Relaxed structures from a DFT study of these cases:
- methoxo(methyl)bis(methylcyclopentadienyl)hafnium adsorbed on a full inhibitor layer of pyridine (bound by pyridine → C5H4N* + ½ H2; 4.7 per nm²) on bare W(110)
- the reaction Hf(MeCp)2Me(OMe) → C14H19HfO* + H* (by C-H scission; Hf(MeCp)2Me(OMe) = methoxo(methyl)bis(methylcyclopentadienyl)hafnium) at a full inhibitor layer of pyridine (bound by pyridine → C5H4N* + ½ H2; 4.7 per nm²) on bare W(110)
- the reaction [C5H4N]* + Hf(MeCp)2Me(OMe) → Me* + [C5H4N]Hf(MeCp)2(OMe)* (Hf(MeCp)2Me(OMe) = methoxo(methyl)bis(methylcyclopentadienyl)hafnium) at a full inhibitor layer of pyridine (bound by pyridine → C5H4N* + ½ H2; 4.7 per nm²) on bare W(110)
- the reaction Hf(MeCp)2Me(OMe) → Hf(MeCp)2(OMe)* + Me* (Hf(MeCp)2Me(OMe) = methoxo(methyl)bis(methylcyclopentadienyl)hafnium) at a full inhibitor layer of pyridine (bound by pyridine → C5H4N* + ½ H2; 4.7 per nm²) on bare W(110)
- methoxo(methyl)bis(methylcyclopentadienyl)hafnium adsorbed on a full inhibitor layer of pyridine (bound by pyridine → C5H4N* + ½ H2; 4.7 per nm²), less one molecule per cell, on bare W(110)
- the reaction [C5H4N]* + Hf(MeCp)2Me(OMe) → Me* + [C5H4N]Hf(MeCp)2(OMe)* (Hf(MeCp)2Me(OMe) = methoxo(methyl)bis(methylcyclopentadienyl)hafnium) at a full inhibitor layer of pyridine (bound by pyridine → C5H4N* + ½ H2; 4.7 per nm²), less one molecule per cell, on bare W(110)
- the reaction Hf(MeCp)2Me(OMe) → C14H19HfO* + H* (by C-H scission; Hf(MeCp)2Me(OMe) = methoxo(methyl)bis(methylcyclopentadienyl)hafnium) at a full inhibitor layer of pyridine (bound by pyridine → C5H4N* + ½ H2; 4.7 per nm²), less one molecule per cell, on bare W(110)
- the reaction Hf(MeCp)2Me(OMe) → Hf(MeCp)2(OMe)* + Me* (Hf(MeCp)2Me(OMe) = methoxo(methyl)bis(methylcyclopentadienyl)hafnium) at a full inhibitor layer of pyridine (bound by pyridine → C5H4N* + ½ H2; 4.7 per nm²), less one molecule per cell, on bare W(110)

They can include metastable forms and reference structures, such as a clean host or a free molecule. Learned potentials proposed many of the starting structures, and made any amorphous part.

A slab (C49H48HfN7OW84), relaxed in r2SCAN+rVV10 with the first 42 atoms held:
190
Lattice="12.9382 0 0 -5.9863 11.47 0 0 0 32.5" pbc="T T F"
W 3.862 0.273 6
W 11.586 0.819 6
W 6.373 1.365 6
W 1.159 1.912 6
W 8.883 2.458 6
W 3.669 3.004 6
W -1.545 3.55 6
W 6.179 4.096 6
W 0.965 4.643 6
W 8.69 5.189 6
W 3.476 5.735 6
W -1.738 6.281 6
W 5.986 6.827 6
W 0.772 7.374 6
W 8.497 7.92 6
W 3.283 8.466 6
W -1.931 9.012 6
W 5.793 9.558 6
W 0.579 10.104 6
W -4.635 10.651 6
W 3.09 11.197 6
W 0 0 8.235
W 7.724 0.546 8.235
W 2.51 1.092 8.235
W 10.235 1.639 8.235
W 5.021 2.185 8.235
W -0.193 2.731 8.235
W 7.531 3.277 8.235
W 2.317 3.823 8.235
W 10.042 4.37 8.235
W 4.828 4.916 8.235
W -0.386 5.462 8.235
W 7.338 6.008 8.235
W 2.124 6.554 8.235
W -3.09 7.101 8.235
W 4.635 7.647 8.235
W -0.579 8.193 8.235
W 7.145 8.739 8.235
W 1.931 9.285 8.235
W -3.283 9.832 8.235
W 4.441 10.378 8.235
W -0.772 10.924 8.235
W 3.273 8.478 10.448
W 5.8 9.547 10.44
W -4.631 10.624 10.444
W 3.856 0.272 10.476
W 11.577 0.813 10.484
W 6.368 1.363 10.488
W 1.163 1.898 10.471
W 8.871 2.455 10.476
W 3.687 3.038 10.471
W -1.544 3.541 10.484
W 6.205 4.104 10.482
W 0.976 4.624 10.451
W 8.709 5.187 10.466
W 3.477 5.751 10.496
W -1.74 6.279 10.471
W 5.997 6.826 10.489
W 0.77 7.38 10.469
W 8.499 7.924 10.472
W -1.913 9.005 10.465
W 0.572 10.113 10.475
W 3.098 11.19 10.46
W 2.497 1.093 12.579
W 2.286 3.784 12.639
W -0.371 5.448 12.604
W 4.646 7.702 12.648
W 6.918 11.458 12.636
W 7.816 0.529 12.694
W 10.257 1.674 12.694
W 5.046 2.183 12.655
W -0.193 2.784 12.681
W 7.542 3.269 12.66
W 9.975 4.394 12.675
W 4.844 4.892 12.748
W 7.272 6.007 12.711
W 2.143 6.564 12.671
W -3.126 7.121 12.66
W -0.586 8.215 12.652
W 7.127 8.749 12.696
W 1.882 9.263 12.674
W -3.261 9.859 12.714
W 4.455 10.382 12.67
W -0.832 10.896 12.676
C -1.334 6.573 14.176
N 5.511 0.828 14.328
C 6.767 1.554 14.293
N -2.564 5.818 14.339
C -0.253 1.137 14.426
C 3.504 4.515 14.429
N 11.527 1.939 14.454
N 2.361 5.32 14.459
C 6.04 6.057 14.559
N 4.982 6.974 14.593
C 2.399 10.242 14.551
C -3.932 9.41 14.709
N 3.755 10.529 14.688
N 7.665 9.108 14.759
H 0.016 7.943 15.187
C -0.895 7.356 15.304
H 3.863 0.211 15.429
C 4.828 0.69 15.526
H 4.68 3.127 15.54
H 10.382 3.337 15.484
H 0.64 5.866 15.5
H 1.433 0.478 15.59
C 0.54 1.094 15.611
C 7.237 2.055 15.554
H 8.197 2.563 15.56
C 11.245 2.691 15.574
C 3.778 3.716 15.565
C 1.535 5.268 15.559
C 9.826 5.733 15.605
H 3.447 7.891 15.636
H 0.558 10.041 15.627
H 8.969 5.079 15.676
C 4.301 7.23 15.738
C 1.622 10.22 15.725
H 7.125 4.67 15.785
C 6.382 5.455 15.79
H 5.95 8.821 15.852
C 7.004 9.036 15.917
C -3.264 9.558 15.936
H -2.199 9.733 15.923
C 4.296 10.789 15.891
H 5.349 11.039 15.901
C -1.496 7.257 16.523
C 5.344 1.101 16.71
C 6.584 1.802 16.727
C -0.967 2.595 16.723
C 2.991 3.737 16.685
C 1.836 4.538 16.671
C -2.604 6.381 16.684
C 0.167 1.749 16.754
C 4.69 6.698 16.943
C 5.771 5.806 16.976
C 2.189 10.424 16.97
C 7.626 9.234 17.138
C -3.943 9.489 17.142
C 3.552 10.723 17.052
H -1.116 7.824 17.366
H 1.157 4.57 17.514
H 4.783 0.926 17.62
H 3.253 3.143 17.554
H -1.256 3.199 17.576
H 0.76 1.654 17.656
H 7.014 2.132 17.663
H -3.063 6.232 17.65
H 4.136 6.954 17.838
H 6.082 5.342 17.904
H 1.578 10.382 17.865
H 7.043 9.179 18.049
H 4.035 10.909 18.004
H 8.978 3.383 18.075
H -3.409 9.628 18.078
H 8.37 4.989 18.492
H -0.373 5.917 18.611
H 10.668 1.55 18.809
C 8.533 3.978 18.881
H 7.541 3.563 19.087
H 8.447 7.272 19.306
H 0.15 2.796 19.634
C -0.503 5.7 19.677
H -2.793 7.511 19.715
C 10.504 1.668 19.87
O -1.526 4.776 19.855
H 8.322 1.262 20.07
H 0.447 5.312 20.066
C -3.798 7.439 20.133
H -0.715 6.648 20.192
H 0.518 1.271 20.446
C 9.259 1.523 20.539
C 0 2.229 20.554
H -4.042 8.412 20.571
Hf 9.863 3.985 20.698
H 7.041 5.484 20.722
C 11.487 2.013 20.82
C 9.033 6.36 21.159
C 7.928 5.493 21.338
H 0.476 2.776 21.369
C 9.466 1.792 21.903
C 10.835 2.132 22.074
C -2.959 6.037 22.161
H -1.992 6.503 22.287
C 8.184 4.648 22.44
H 8.72 1.763 22.681
H 7.521 3.89 22.824
C 9.464 4.979 22.947
H 11.319 2.379 23.008
H 9.951 4.521 23.794

A slab (C49H48HfN7OW84), relaxed in r2SCAN+rVV10 with the first 42 atoms held:
190
Lattice="12.9382 0 0 -5.9863 11.47 0 0 0 32.5" pbc="T T F"
W 3.862 0.273 6
W 11.586 0.819 6
W 6.373 1.365 6
W 1.159 1.912 6
W 8.883 2.458 6
W 3.669 3.004 6
W -1.545 3.55 6
W 6.179 4.096 6
W 0.965 4.643 6
W 8.69 5.189 6
W 3.476 5.735 6
W -1.738 6.281 6
W 5.986 6.827 6
W 0.772 7.374 6
W 8.497 7.92 6
W 3.283 8.466 6
W -1.931 9.012 6
W 5.793 9.558 6
W 0.579 10.104 6
W -4.635 10.651 6
W 3.09 11.197 6
W 0 0 8.235
W 7.724 0.546 8.235
W 2.51 1.092 8.235
W 10.235 1.639 8.235
W 5.021 2.185 8.235
W -0.193 2.731 8.235
W 7.531 3.277 8.235
W 2.317 3.823 8.235
W 10.042 4.37 8.235
W 4.828 4.916 8.235
W -0.386 5.462 8.235
W 7.338 6.008 8.235
W 2.124 6.554 8.235
W -3.09 7.101 8.235
W 4.635 7.647 8.235
W -0.579 8.193 8.235
W 7.145 8.739 8.235
W 1.931 9.285 8.235
W -3.283 9.832 8.235
W 4.441 10.378 8.235
W -0.772 10.924 8.235
W 3.273 8.478 10.447
W 5.8 9.547 10.438
W -4.63 10.623 10.445
W 3.856 0.272 10.478
W 11.577 0.814 10.484
W 6.367 1.363 10.489
W 1.162 1.897 10.471
W 8.871 2.455 10.477
W 3.687 3.038 10.473
W -1.544 3.541 10.484
W 6.205 4.104 10.483
W 0.976 4.623 10.452
W 8.709 5.187 10.466
W 3.478 5.75 10.496
W -1.739 6.278 10.473
W 5.998 6.826 10.49
W 0.771 7.38 10.469
W 8.5 7.924 10.473
W -1.913 9.005 10.466
W 0.572 10.113 10.476
W 3.098 11.19 10.46
W 2.497 1.091 12.58
W 2.284 3.784 12.639
W -0.37 5.447 12.605
W 4.646 7.704 12.645
W 6.918 11.455 12.635
W 7.816 0.529 12.693
W 10.257 1.673 12.697
W 5.045 2.181 12.656
W -0.194 2.783 12.683
W 7.542 3.267 12.661
W 9.977 4.391 12.674
W 4.846 4.895 12.749
W 7.273 6.007 12.712
W 2.145 6.565 12.67
W -3.123 7.12 12.662
W -0.586 8.215 12.652
W 7.13 8.748 12.7
W 1.882 9.264 12.675
W -3.26 9.86 12.715
W 4.455 10.381 12.667
W -0.832 10.897 12.679
C -1.332 6.572 14.178
N 5.518 0.829 14.332
C 6.772 1.559 14.292
N -2.561 5.812 14.339
C -0.251 1.127 14.428
C 3.508 4.511 14.424
N 11.529 1.929 14.458
N 2.36 5.308 14.452
C 6.041 6.06 14.56
N 4.981 6.973 14.588
C 2.394 10.238 14.554
C -3.925 9.4 14.711
N 3.752 10.515 14.684
N 7.674 9.092 14.767
H 0.019 7.932 15.201
C -0.891 7.343 15.313
H 3.878 0.204 15.442
C 4.84 0.69 15.533
H 4.693 3.131 15.538
H 10.385 3.323 15.496
C 1.526 5.241 15.547
H 0.625 5.828 15.486
H 1.435 0.462 15.588
C 0.541 1.077 15.612
C 7.243 2.066 15.551
H 8.2 2.579 15.553
C 11.246 2.673 15.583
C 3.785 3.711 15.559
C 9.829 5.719 15.603
H 3.435 7.885 15.618
H 0.556 10.048 15.638
H 8.972 5.065 15.67
C 4.291 7.228 15.727
C 1.622 10.217 15.731
H 7.127 4.683 15.796
C 6.38 5.464 15.795
H 5.97 8.781 15.873
C 7.023 9.005 15.931
C -3.249 9.545 15.934
H -2.185 9.724 15.914
C 4.303 10.76 15.885
H 5.358 11 15.889
C -1.49 7.234 16.532
C 5.357 1.108 16.714
C 6.592 1.819 16.727
C -0.97 2.568 16.734
C 2.992 3.721 16.676
C 1.827 4.507 16.657
C -2.599 6.358 16.688
C 0.166 1.724 16.759
C 4.674 6.699 16.935
C 5.758 5.812 16.976
C 2.199 10.408 16.975
C 7.653 9.197 17.148
C -3.919 9.462 17.145
C 3.566 10.69 17.051
H -1.108 7.792 17.381
H 3.256 3.126 17.544
H 1.141 4.526 17.494
H 4.799 0.932 17.626
H -1.262 3.165 17.592
H 0.758 1.622 17.662
H 7.019 2.159 17.66
H -3.058 6.2 17.653
H 4.113 6.953 17.826
H 6.067 5.351 17.907
H 1.594 10.366 17.874
H 4.056 10.861 18.001
H 8.87 3.494 18.1
H 7.078 9.128 18.063
H -3.378 9.598 18.077
H 8.336 5.105 18.591
H -0.441 5.839 18.608
H 10.505 1.536 18.755
C 8.459 4.074 18.936
H 7.453 3.69 19.137
H 8.638 7.311 19.401
C -0.462 5.5 19.649
H 0.046 2.572 19.67
C 10.328 1.618 19.818
O -1.526 4.629 19.848
H -2.584 7.443 19.786
H 0.493 5.006 19.867
H 8.121 1.351 19.963
C -3.586 7.433 20.218
H -0.534 6.386 20.296
H 0.301 1.002 20.434
C 9.064 1.53 20.457
C -0.157 1.987 20.567
Hf 9.831 3.936 20.718
H -3.763 8.417 20.662
C 11.313 1.858 20.799
H 7.13 5.635 20.866
C 9.196 6.356 21.242
H 0.336 2.475 21.409
C 8.036 5.57 21.45
C 9.259 1.736 21.835
C 10.645 1.972 22.044
C -2.788 5.949 22.204
H -1.785 6.341 22.299
C 8.27 4.69 22.528
H 8.496 1.727 22.597
H 7.566 3.977 22.929
H 11.126 2.147 22.996
C 9.589 4.918 22.993
H 10.072 4.412 23.813

A slab (C49H48HfN7OW84), relaxed in r2SCAN+rVV10 with the first 42 atoms held:
190
Lattice="12.9382 0 0 -5.9863 11.47 0 0 0 32.5" pbc="T T F"
W 3.862 0.273 6
W 11.586 0.819 6
W 6.373 1.365 6
W 1.159 1.912 6
W 8.883 2.458 6
W 3.669 3.004 6
W -1.545 3.55 6
W 6.179 4.096 6
W 0.965 4.643 6
W 8.69 5.189 6
W 3.476 5.735 6
W -1.738 6.281 6
W 5.986 6.827 6
W 0.772 7.374 6
W 8.497 7.92 6
W 3.283 8.466 6
W -1.931 9.012 6
W 5.793 9.558 6
W 0.579 10.104 6
W -4.635 10.651 6
W 3.09 11.197 6
W 0 0 8.235
W 7.724 0.546 8.235
W 2.51 1.092 8.235
W 10.235 1.639 8.235
W 5.021 2.185 8.235
W -0.193 2.731 8.235
W 7.531 3.277 8.235
W 2.317 3.823 8.235
W 10.042 4.37 8.235
W 4.828 4.916 8.235
W -0.386 5.462 8.235
W 7.338 6.008 8.235
W 2.124 6.554 8.235
W -3.09 7.101 8.235
W 4.635 7.647 8.235
W -0.579 8.193 8.235
W 7.145 8.739 8.235
W 1.931 9.285 8.235
W -3.283 9.832 8.235
W 4.441 10.378 8.235
W -0.772 10.924 8.235
W 5.798 9.549 10.441
W -4.632 10.626 10.449
W 3.86 0.274 10.475
W 11.576 0.812 10.481
W 6.368 1.36 10.486
W 1.161 1.9 10.472
W 8.87 2.453 10.47
W 3.687 3.038 10.468
W -1.544 3.542 10.483
W 6.204 4.1 10.482
W 0.973 4.626 10.457
W 8.71 5.19 10.468
W 3.475 5.748 10.496
W -1.74 6.278 10.477
W 5.997 6.824 10.489
W 0.769 7.381 10.47
W 8.497 7.924 10.476
W 3.272 8.474 10.45
W -1.918 9.006 10.47
W 0.572 10.109 10.476
W 3.097 11.186 10.46
W 2.526 1.109 12.575
W 2.289 3.775 12.639
W -0.368 5.455 12.616
W 12.882 0.003 12.662
W 7.822 0.52 12.689
W 10.255 1.665 12.675
W 5.051 2.165 12.66
W -0.195 2.787 12.685
W 7.546 3.262 12.655
W 9.975 4.388 12.659
W 4.848 4.883 12.746
W 7.269 5.991 12.709
W 2.146 6.562 12.677
W -3.13 7.135 12.686
W 4.642 7.688 12.652
W -0.59 8.208 12.651
W 7.115 8.737 12.682
W 1.883 9.251 12.682
W -3.241 9.838 12.72
W 4.457 10.372 12.675
W -0.816 10.891 12.681
H -4.27 11.25 13.628
C -1.341 6.582 14.214
N 5.548 0.809 14.344
C 6.781 1.575 14.279
N -2.557 5.793 14.324
C -0.302 1.173 14.45
C 3.515 4.498 14.427
N 11.452 1.928 14.462
N 2.38 5.309 14.459
C 6.033 6.044 14.56
N 4.989 6.97 14.601
C 2.398 10.211 14.568
N 7.704 8.999 14.733
C -3.875 9.186 14.683
N 3.749 10.509 14.695
H -0.014 7.866 15.349
C -0.897 7.234 15.42
H 3.989 0.087 15.521
C 7.264 2.108 15.52
H 8.212 2.633 15.491
H 4.665 3.078 15.527
H 10.196 3.22 15.485
H 0.674 5.873 15.506
H 1.425 0.643 15.635
C 4.915 0.646 15.568
C 0.488 1.192 15.64
C 11.095 2.632 15.586
C 3.776 3.687 15.558
H 8.93 4.997 15.559
C 1.56 5.268 15.562
C 9.815 5.615 15.57
H 3.469 7.897 15.655
H 0.563 10.004 15.652
C 1.624 10.205 15.742
H 7.114 4.651 15.772
C 6.385 5.446 15.788
C 4.322 7.234 15.751
H 5.974 8.874 15.836
C 7.044 8.989 15.898
C -3.191 9.316 15.895
H -2.12 9.454 15.867
C 4.291 10.797 15.89
H 5.344 11.046 15.894
C -1.471 6.99 16.632
C 5.436 1.115 16.73
C 6.639 1.876 16.712
C -1.135 2.567 16.747
C 2.992 3.713 16.682
C 1.851 4.534 16.674
C -2.601 6.132 16.708
C 0.065 1.825 16.78
C 5.797 5.811 16.982
C 4.723 6.709 16.956
C 2.188 10.454 16.982
C 7.695 9.123 17.108
C -3.859 9.277 17.111
C 3.546 10.769 17.054
H 3.24 3.107 17.547
H 1.177 4.582 17.521
H -1.082 7.456 17.531
H 7.072 2.237 17.638
H -1.487 3.116 17.612
H 4.915 0.911 17.657
H 0.658 1.79 17.686
H -3.073 5.906 17.654
H 6.121 5.365 17.916
H 4.183 6.974 17.857
H 1.577 10.435 17.878
H 7.123 9.102 18.029
H -3.315 9.369 18.045
H 4.027 11.004 17.995
H -1.111 9.837 18.242
H 1.624 0.185 18.571
H 8.67 7.131 18.91
H 3.314 0.808 19.016
C 2.4 0.313 19.311
H 0.052 9.058 19.336
C -0.891 9.62 19.298
H -1.556 6.286 19.564
H -0.732 10.582 19.805
H -2.305 4.71 19.857
O -1.913 8.876 19.878
C 8.638 7.005 19.982
C -2.078 5.681 20.308
H 6.74 8.04 20.517
H 7.099 10.492 20.591
C -3.75 11.3 20.602
C 9.616 6.36 20.78
C 7.625 7.509 20.833
H -1.394 5.505 21.138
C -4.919 10.641 21.136
Hf -3.227 8.834 21.332
H 4.2 0.224 21.616
C -2.793 11.307 21.681
C 9.198 6.483 22.128
C 7.97 7.182 22.164
C -4.727 10.42 22.523
H -1.099 7.546 22.664
C -1.677 8.439 22.925
C -3.414 10.822 22.851
H 9.738 6.105 22.982
H 7.404 7.424 23.05
H -0.975 9.279 22.969
H 7.487 10.007 23.208
H -2.957 10.75 23.825
H -2.064 8.288 23.938

A slab (C49H48HfN7OW84), relaxed in r2SCAN+rVV10 with the first 42 atoms held:
190
Lattice="12.9382 0 0 -5.9863 11.47 0 0 0 32.5" pbc="T T F"
W 3.862 0.273 6
W 11.586 0.819 6
W 6.373 1.365 6
W 1.159 1.912 6
W 8.883 2.458 6
W 3.669 3.004 6
W -1.545 3.55 6
W 6.179 4.096 6
W 0.965 4.643 6
W 8.69 5.189 6
W 3.476 5.735 6
W -1.738 6.281 6
W 5.986 6.827 6
W 0.772 7.374 6
W 8.497 7.92 6
W 3.283 8.466 6
W -1.931 9.012 6
W 5.793 9.558 6
W 0.579 10.104 6
W -4.635 10.651 6
W 3.09 11.197 6
W 0 0 8.235
W 7.724 0.546 8.235
W 2.51 1.092 8.235
W 10.235 1.639 8.235
W 5.021 2.185 8.235
W -0.193 2.731 8.235
W 7.531 3.277 8.235
W 2.317 3.823 8.235
W 10.042 4.37 8.235
W 4.828 4.916 8.235
W -0.386 5.462 8.235
W 7.338 6.008 8.235
W 2.124 6.554 8.235
W -3.09 7.101 8.235
W 4.635 7.647 8.235
W -0.579 8.193 8.235
W 7.145 8.739 8.235
W 1.931 9.285 8.235
W -3.283 9.832 8.235
W 4.441 10.378 8.235
W -0.772 10.924 8.235
W 3.272 8.475 10.449
W 5.798 9.55 10.439
W -4.631 10.627 10.449
W 3.86 0.275 10.476
W 11.576 0.813 10.482
W 6.368 1.361 10.486
W 1.16 1.9 10.471
W 8.87 2.454 10.472
W 3.685 3.039 10.468
W -1.543 3.543 10.484
W 6.204 4.101 10.482
W 0.973 4.625 10.456
W 8.71 5.189 10.469
W 3.475 5.749 10.496
W -1.74 6.278 10.476
W 5.997 6.823 10.488
W 0.768 7.38 10.469
W 8.499 7.924 10.475
W -1.918 9.006 10.47
W 0.572 10.11 10.475
W 3.097 11.186 10.461
W 2.524 1.114 12.575
W 2.288 3.777 12.638
W -0.369 5.455 12.614
W 12.881 0.004 12.66
W 7.822 0.52 12.691
W 10.256 1.667 12.677
W 5.05 2.169 12.657
W -0.194 2.788 12.688
W 7.545 3.264 12.655
W 9.975 4.39 12.663
W 4.846 4.886 12.748
W 7.269 5.991 12.708
W 2.147 6.564 12.678
W -3.129 7.134 12.687
W 4.643 7.692 12.651
W -0.591 8.207 12.65
W 7.117 8.736 12.672
W 1.883 9.249 12.676
W -3.239 9.84 12.721
W 4.457 10.374 12.675
W -0.817 10.893 12.679
H -4.268 11.251 13.625
C -1.339 6.568 14.214
N 5.553 0.819 14.337
C 6.785 1.587 14.276
N -2.562 5.792 14.333
C 3.511 4.501 14.432
C -0.305 1.159 14.456
N 11.459 1.929 14.465
N 2.382 5.32 14.466
C 6.03 6.042 14.56
N 4.987 6.97 14.599
C 2.393 10.226 14.557
N 7.702 9.012 14.719
C -3.878 9.208 14.689
N 3.744 10.523 14.694
H -0.01 7.871 15.327
C -0.902 7.252 15.405
H 3.99 0.098 15.507
C 7.27 2.109 15.521
H 8.218 2.635 15.495
H 4.649 3.066 15.526
H 10.222 3.242 15.488
H 0.689 5.906 15.521
C 4.92 0.649 15.559
C 11.105 2.629 15.593
C 3.765 3.682 15.559
H 8.92 5.023 15.584
C 1.564 5.285 15.57
C 9.802 5.646 15.58
H 0.554 10.003 15.629
H 1.396 0.58 15.651
C 0.469 1.144 15.656
C 4.32 7.236 15.748
H 3.469 7.901 15.651
C 1.614 10.204 15.728
H 7.106 4.646 15.774
C 6.379 5.444 15.789
H 5.953 8.887 15.787
C 7.019 9.017 15.869
C -3.219 9.371 15.913
H -2.148 9.514 15.906
C 4.277 10.802 15.895
H 5.329 11.055 15.907
C -1.493 7.053 16.618
C 5.442 1.107 16.725
C 6.647 1.864 16.711
C 2.976 3.702 16.68
C 1.844 4.535 16.676
C -2.626 6.199 16.708
C 0.036 1.756 16.804
C -1.144 2.529 16.764
C 5.792 5.812 16.983
C 4.719 6.712 16.954
C 2.172 10.435 16.974
C 7.643 9.189 17.087
C -3.914 9.367 17.114
C 3.528 10.755 17.055
H 3.21 3.084 17.54
H 1.17 4.583 17.522
H -1.108 7.542 17.506
H 4.918 0.895 17.648
H 7.081 2.217 17.64
H -1.497 3.069 17.633
H 0.61 1.684 17.722
H -3.108 6.007 17.656
H 6.114 5.368 17.919
H 4.179 6.979 17.854
H 1.556 10.4 17.866
H 7.051 9.175 17.992
H 4.005 10.979 18.002
H -3.391 9.503 18.055
H 2.415 0.587 18.195
H -1.154 9.978 18.506
H 8.462 7.277 18.819
C 2.795 0.696 19.201
H 3.729 1.221 19.344
H 7.159 10.829 19.478
C -1.022 9.727 19.569
H -0.14 9.079 19.659
H -1.878 6.495 19.751
C 8.319 7.226 19.888
H 10.323 4.934 20.141
O -2.146 9.075 20.067
H -0.815 10.664 20.103
H 6.375 8.282 20.161
C 2.13 0.173 20.301
C -5.14 10.973 20.337
C -2.441 5.949 20.51
C 7.219 7.768 20.596
C 9.21 6.639 20.821
Hf -3.703 9.147 21.24
H -1.814 5.872 21.399
C 2.589 0.182 21.665
C -5.515 10.79 21.693
H 3.544 0.566 21.993
C 7.427 7.529 21.973
H 6.482 10.39 22.039
C 8.656 6.842 22.107
C -4.431 11.183 22.507
H 6.776 7.828 22.78
H 9.104 6.524 23.036
H -1.87 8.087 23.1
C -2.535 8.956 23.162
H -1.905 9.837 23.319
H -4.391 11.123 23.583
H -3.142 8.83 24.064

A slab (C49H48HfN7OW84, net moment 0.9 μB), relaxed in r2SCAN+rVV10 with the first 42 atoms held:
190
Lattice="12.9382 0 0 -5.9863 11.47 0 0 0 32.5" pbc="T T F"
W 3.862 0.273 6
W 11.586 0.819 6
W 6.373 1.365 6
W 1.159 1.912 6
W 8.883 2.458 6
W 3.669 3.004 6
W -1.545 3.55 6
W 6.179 4.096 6
W 0.965 4.643 6
W 8.69 5.189 6
W 3.476 5.735 6
W -1.738 6.281 6
W 5.986 6.827 6
W 0.772 7.374 6
W 8.497 7.92 6
W 3.283 8.466 6
W -1.931 9.012 6
W 5.793 9.558 6
W 0.579 10.104 6
W -4.635 10.651 6
W 3.09 11.197 6
W 0 0 8.235
W 7.724 0.546 8.235
W 2.51 1.092 8.235
W 10.235 1.639 8.235
W 5.021 2.185 8.235
W -0.193 2.731 8.235
W 7.531 3.277 8.235
W 2.317 3.823 8.235
W 10.042 4.37 8.235
W 4.828 4.916 8.235
W -0.386 5.462 8.235
W 7.338 6.008 8.235
W 2.124 6.554 8.235
W -3.09 7.101 8.235
W 4.635 7.647 8.235
W -0.579 8.193 8.235
W 7.145 8.739 8.235
W 1.931 9.285 8.235
W -3.283 9.832 8.235
W 4.441 10.378 8.235
W -0.772 10.924 8.235
W 3.272 8.474 10.45
W 5.798 9.549 10.441
W -4.632 10.627 10.449
W 3.86 0.275 10.476
W 11.576 0.813 10.481
W 6.368 1.36 10.487
W 1.161 1.9 10.472
W 8.87 2.453 10.47
W 3.687 3.038 10.468
W -1.544 3.542 10.483
W 6.204 4.1 10.482
W 0.972 4.626 10.457
W 8.71 5.19 10.468
W 3.475 5.748 10.496
W -1.74 6.278 10.477
W 5.997 6.824 10.488
W 0.768 7.38 10.469
W 8.497 7.924 10.476
W -1.918 9.006 10.47
W 0.572 10.109 10.475
W 3.097 11.185 10.46
W 2.525 1.111 12.574
W 2.29 3.776 12.64
W -0.368 5.454 12.617
W 12.882 0.003 12.661
W 7.819 0.521 12.689
W 10.255 1.664 12.675
W 5.051 2.165 12.661
W -0.195 2.786 12.687
W 7.546 3.264 12.654
W 9.975 4.388 12.658
W 4.85 4.884 12.745
W 7.27 5.992 12.709
W 2.147 6.562 12.678
W -3.13 7.135 12.686
W 4.642 7.689 12.651
W -0.591 8.207 12.651
W 7.116 8.738 12.68
W 1.881 9.251 12.681
W -3.242 9.84 12.721
W 4.457 10.373 12.675
W -0.817 10.89 12.681
H -4.27 11.25 13.628
C -1.341 6.577 14.214
N 5.544 0.811 14.343
C 6.78 1.574 14.279
N -2.563 5.794 14.323
C -0.3 1.17 14.449
C 3.516 4.498 14.425
N 11.454 1.927 14.46
N 2.381 5.311 14.458
C 6.033 6.044 14.558
N 4.99 6.973 14.6
C 2.398 10.209 14.567
N 7.702 9.006 14.733
C -3.876 9.195 14.685
N 3.75 10.507 14.694
C -0.897 7.229 15.421
H -0.012 7.857 15.353
H 3.981 0.094 15.517
C 7.264 2.105 15.521
H 8.212 2.629 15.493
H 4.668 3.08 15.526
H 10.203 3.226 15.483
H 0.674 5.873 15.506
H 1.429 0.644 15.631
C 4.909 0.648 15.567
C 0.491 1.191 15.639
C 11.1 2.634 15.584
C 3.778 3.688 15.557
H 8.921 5.003 15.558
C 1.562 5.269 15.562
C 9.807 5.619 15.568
H 0.563 10.007 15.65
H 3.471 7.902 15.655
C 1.624 10.207 15.741
H 7.107 4.644 15.77
C 6.382 5.443 15.787
C 4.323 7.237 15.75
H 5.971 8.877 15.832
C 7.04 8.993 15.896
C -3.194 9.319 15.9
H -2.122 9.455 15.874
C 4.291 10.799 15.888
H 5.344 11.05 15.891
C -1.474 6.988 16.633
C 5.432 1.114 16.729
C 6.64 1.87 16.713
C -1.13 2.571 16.745
C 2.997 3.717 16.682
C 1.855 4.537 16.675
C -2.61 6.135 16.707
C 0.068 1.823 16.779
C 5.794 5.807 16.981
C 4.722 6.709 16.955
C 2.188 10.46 16.98
C 7.688 9.123 17.109
C -3.865 9.276 17.113
C 3.547 10.774 17.052
H 3.251 3.114 17.547
H 1.181 4.587 17.521
H -1.081 7.452 17.531
H 7.075 2.227 17.639
H -1.48 3.123 17.608
H 4.912 0.911 17.656
H 0.663 1.794 17.683
H 9.851 5.912 17.65
H 6.113 5.355 17.913
H 4.18 6.974 17.855
H 1.576 10.446 17.875
H 7.112 9.097 18.027
H -3.32 9.359 18.047
H 4.027 11.013 17.992
H -1.125 9.841 18.267
H 1.673 0.186 18.623
H 8.681 7.166 18.928
H 3.351 0.818 19.102
C -0.892 9.647 19.323
C 2.432 0.323 19.379
H 0.046 9.078 19.361
H -1.547 6.321 19.579
H -0.719 10.617 19.81
H -2.297 4.746 19.859
O -1.911 8.923 19.935
C 8.647 7.035 20
C -2.069 5.712 20.319
H 6.745 8.059 20.535
H 7.105 10.517 20.624
C -3.746 11.311 20.684
C -3.313 6.386 20.796
C 7.631 7.529 20.851
H -1.385 5.529 21.148
C -4.928 10.674 21.191
Hf -3.226 8.851 21.371
H 4.186 0.24 21.712
C -2.811 11.333 21.769
C 9.201 6.496 22.144
C 7.972 7.192 22.181
C -4.75 10.427 22.574
H -1.109 7.555 22.707
C -3.442 10.826 22.924
H 9.737 6.11 22.997
C -1.687 8.448 22.968
H -0.984 9.286 23.019
H 7.402 7.426 23.067
H 7.455 10.003 23.243
H -2.995 10.741 23.902
H -2.079 8.293 23.978
